Relaxed structures from a DFT study of these cases:
- solid La(C13H23)3 (C13H23 has SMILES C=C(C=C([CH2-])C(C)(C)C)C(C)(C)C); molecular crystal, 2 formula units per primitive cell
- gaseous La(C13H23)3 (C13H23 has SMILES C=C(C=C([CH2-])C(C)(C)C)C(C)(C)C); 2 formula units per primitive cell

They can include metastable forms, forms that only their symmetry keeps from distorting, and reference structures, such as a clean host or a free molecule. Many lattices were held, and may come from another functional.

The crystal (La(C13H23)3), relaxed in rev-vdW-DF2 with the lattice free:
{"group": "P-1", "cell": {"a": 10.359, "b": 10.514, "c": 19.895, "alpha": 78.25, "beta": 87.44, "gamma": 61.33}, "sites": [["C", "2i", 0.0084, 0.3322, 0.2129], ["C", "2i", 0.0173, 0.6266, 0.7214], ["C", "2i", 0.0231, 0.6592, 0.5911], ["C", "2i", 0.028, 0.6742, 0.1724], ["C", "2i", 0.0629, 0.2979, 0.344], ["C", "2i", 0.0718, 0.5514, 0.9148], ["C", "2i", 0.0775, 0.3202, 0.4693], ["C", "2i", 0.0869, 0.7669, 0.5705], ["C", "2i", 0.0955, 0.9343, 0.0948], ["C", "2i", 0.1124, 0.6102, 0.3329], ["C", "2i", 0.122, 0.587, 0.8425], ["C", "2i", 0.1394, 0.2246, 0.1946], ["C", "2i", 0.1422, 0.7209, 0.0409], ["C", "2i", 0.1488, 0.6972, 0.172], ["C", "2i", 0.1535, 0.5004, 0.603], ["C", "2i", 0.1836, 0.6948, 0.8428], ["C", "2i", 0.1861, 0.7646, 0.1018], ["C", "2i", 0.2029, 0.8355, 0.3655], ["C", "2i", 0.2061, 0.017, 0.6475], ["C", "2i", 0.2089, 0.1888, 0.3546], ["C", "2i", 0.2141, 0.6498, 0.3029], ["C", "2i", 0.2403, 0.6684, 0.231], ["C", "2i", 0.2495, 0.442, 0.8279], ["C", "2i", 0.3057, 0.6796, 0.3513], ["C", "2i", 0.3362, 0.9493, 0.9028], ["C", "2i", 0.3491, 0.7259, 0.0964], ["C", "2i", 0.3555, 0.5673, 0.4205], ["C", "2i", 0.3732, 0.9534, 0.6381], ["C", "2i", 0.3993, 0.1919, 0.0508], ["C", "2i", 0.4078, 0.0825, 0.6308], ["C", "2i", 0.4104, 0.8955, 0.5706], ["C", "2i", 0.4366, 0.3527, 0.1423], ["C", "2i", 0.4436, 0.6813, 0.32], ["C", "2i", 0.4497, 0.8275, 0.7023], ["C", "2i", 0.4669, 0.6898, 0.7], ["C", "2i", 0.479, 0.2052, 0.1688], ["C", "2i", 0.4846, 0.9679, 0.1451], ["C", "2i", 0.4914, 0.8657, 0.7598], ["C", "2i", 0.498, 0.894, 0.8835], ["H", "2i", 0.0016, 0.1168, 0.4404], ["H", "2i", 0.0033, 0.3481, 0.0663], ["H", "2i", 0.0104, 0.3614, 0.5124], ["H", "2i", 0.0155, 0.485, 0.9156], ["H", "2i", 0.0215, 0.6162, 0.3043], ["H", "2i", 0.0221, 0.7666, 0.0338], ["H", "2i", 0.0235, 0.0293, 0.9055], ["H", "2i", 0.0271, 0.341, 0.781], ["H", "2i", 0.0367, 0.2988, 0.8749], ["H", "2i", 0.0996, 0.7981, 0.857], ["H", "2i", 0.0998, 0.5992, 0.3881], ["H", "2i", 0.1064, 0.8388, 0.3923], ["H", "2i", 0.1179, 0.9915, 0.0464], ["H", "2i", 0.1199, 0.4154, 0.6214], ["H", "2i", 0.1245, 0.9687, 0.1381], ["H", "2i", 0.1257, 0.534, 0.7186], ["H", "2i", 0.1399, 0.3809, 0.4547], ["H", "2i", 0.1426, 0.1078, 0.6036], ["H", "2i", 0.1481, 0.1999, 0.1435], ["H", "2i", 0.1501, 0.7447, 0.5242], ["H", "2i", 0.1567, 0.2029, 0.4889], ["H", "2i", 0.1615, 0.7528, 0.6125], ["H", "2i", 0.1624, 0.92, 0.3172], ["H", "2i", 0.1685, 0.4879, 0.9518], ["H", "2i", 0.1723, 0.9314, 0.6513], ["H", "2i", 0.176, 0.0622, 0.6946], ["H", "2i", 0.1779, 0.7643, 0.9928], ["H", "2i", 0.1939, 0.5995, 0.0475], ["H", "2i", 0.2055, 0.4799, 0.5539], ["H", "2i", 0.2139, 0.3613, 0.8222], ["H", "2i", 0.22, 0.7238, 0.7918], ["H", "2i", 0.2282, 0.1405, 0.2317], ["H", "2i", 0.2397, 0.4836, 0.6394], ["H", "2i", 0.2597, 0.0148, 0.857], ["H", "2i", 0.2612, 0.1383, 0.4063], ["H", "2i", 0.2617, 0.57, 0.4495], ["H", "2i", 0.2625, 0.8666, 0.3978], ["H", "2i", 0.2699, 0.1261, 0.3159], ["H", "2i", 0.2797, 0.6432, 0.8801], ["H", "2i", 0.2826, 0.2466, 0.063], ["H", "2i", 0.3053, 0.4613, 0.7816], ["H", "2i", 0.3094, 0.0205, 0.9408], ["H", "2i", 0.317, 0.8553, 0.9249], ["H", "2i", 0.3328, 0.3902, 0.8714], ["H", "2i", 0.3349, 0.6854, 0.219], ["H", "2i", 0.3522, 0.1629, 0.5826], ["H", "2i", 0.3612, 0.7841, 0.0458], ["H", "2i", 0.3631, 0.9896, 0.5262], ["H", "2i", 0.3644, 0.8223, 0.566], ["H", "2i", 0.3658, 0.1432, 0.6728], ["H", "2i", 0.3742, 0.9958, 0.1633], ["H", "2i", 0.3876, 0.763, 0.1352], ["H", "2i", 0.414, 0.1148, 0.0174], ["H", "2i", 0.4157, 0.7734, 0.2753], ["H", "2i", 0.4161, 0.3976, 0.0872], ["H", "2i", 0.4187, 0.5946, 0.4528], ["H", "2i", 0.4232, 0.6068, 0.1003], ["H", "2i", 0.4234, 0.2772, 0.0204], ["H", "2i", 0.4257, 0.4532, 0.4133], ["H", "2i", 0.4286, 0.6719, 0.6545], ["H", "2i", 0.4327, 0.1095, 0.8129], ["H", "2i", 0.45, 0.4235, 0.1714], ["H", "2i", 0.4695, 0.1656, 0.4339], ["H", "2i", 0.4736, 0.9536, 0.3715], ["H", "2i", 0.476, 0.9777, 0.7495], ["H", "2i", 0.4809, 0.4233, 0.6958], ["H", "2i", 0.4887, 0.6031, 0.7457], ["H", "2i", 0.4962, 0.303, 0.641], ["H", "2i", 0.4981, 0.0929, 0.8964], ["La", "2i", 0.2428, 0.3933, 0.2498]]}

A free molecule (39 C, 69 H and 1 La atoms), relaxed in rev-vdW-DF2:
109
pbc="F F F"
H 4.368 3.506 -0.402
H 4.167 2.083 -1.432
H 3.508 2.07 0.22
H 1.688 4.459 -2.922
H 2.999 3.304 -3.273
H 3.355 4.819 -2.391
H 1.607 3.959 0.801
H 1.064 4.987 -0.553
H 2.739 5.072 0.005
H -1.738 4.754 -0.827
H -2.356 3.63 0.414
H -3.48 4.556 -0.603
H -4.722 2.752 -1.29
H -3.775 1.465 -0.492
H -4.097 1.397 -2.24
H -1.8 4.169 -3.263
H -3.574 4.244 -3.068
H -2.813 2.821 -3.841
H 3.838 1.053 2.814
H 3.55 -0.476 1.951
H 4.31 -0.475 3.568
H 2.944 0.357 5.603
H 1.189 0.64 5.426
H 2.349 1.773 4.687
H 2.869 -1.923 4.615
H 1.894 -2.286 3.176
H 1.112 -1.755 4.69
H -3.463 1.291 4.119
H -2.298 0.35 5.085
H -3.985 -0.218 4.926
H -3.733 -1.081 1.24
H -4.427 0.368 2.006
H -4.779 -1.23 2.679
H -3.35 -2.44 4.007
H -1.691 -1.987 4.416
H -2.07 -2.615 2.789
H 3.72 -2.374 -3.708
H 2.444 -1.18 -3.396
H 2.028 -2.883 -3.726
H 2.354 -4.664 -1.993
H 3.37 -4.353 -0.562
H 4.094 -4.313 -2.197
H 4.956 -1.899 -1.833
H 4.392 -2.107 -0.17
H 3.866 -0.687 -1.104
H -2.835 -4.888 -2.874
H -2.442 -4.836 -1.13
H -1.133 -4.953 -2.334
H -2.499 -2.891 -4.316
H -0.775 -3.116 -4
H -1.519 -1.509 -3.783
H -3.417 -1.291 -1.816
H -3.873 -2.793 -0.978
H -4.133 -2.654 -2.721
H 1.075 0.322 -2.535
H 2.783 0.877 -2.212
H -0.606 0.183 -2.699
H -2.411 0.446 -2.72
H 2.273 2.019 2.042
H 0.515 2.211 1.591
H -1.166 2.072 1.427
H -2.922 1.588 1.534
H 2.735 -2.249 0.932
H 0.931 -2.324 1.19
H -2.459 -2.68 0.424
H -0.75 -2.464 1.026
H -0.224 3.485 -0.669
H -0.228 -1.186 3.344
H 0.452 -2.298 -2.675
C 3.669 2.697 -0.669
C 2.614 4.013 -2.525
C 1.9 4.381 -0.171
C -2.521 4.014 -0.603
C -3.862 2.072 -1.405
C -2.699 3.572 -3.045
C 3.54 0.003 2.942
C 2.161 0.713 4.913
C 1.986 -1.609 4.038
C -3.152 0.272 4.394
C -3.991 -0.622 2.206
C -2.435 -1.976 3.605
C 2.746 -2.222 -3.219
C 3.195 -4.064 -1.609
C 4.088 -1.763 -1.169
C -2.118 -4.505 -2.128
C -1.675 -2.589 -3.651
C -3.443 -2.388 -1.905
C 2.347 3.305 -1.177
C -2.584 2.895 -1.659
C 2.163 -0.137 3.621
C -2.767 -0.547 3.139
C 2.886 -2.553 -1.721
C -2.045 -2.963 -2.203
C 1.724 1.033 -2.023
C -1.448 0.77 -2.333
C 1.286 1.563 2.008
C -1.886 1.3 1.698
C 1.748 -2.201 0.479
C -1.424 -2.464 0.169
C -0.094 2.549 -1.203
C -0.253 -0.249 2.797
C 0.347 -2.3 -1.595
C 1.275 2.221 -1.479
C -1.312 2.006 -1.732
C 1.011 0.428 2.746
C -1.576 0.213 2.493
C 1.594 -2.327 -0.888
C -0.992 -2.541 -1.14
La 0 0 0
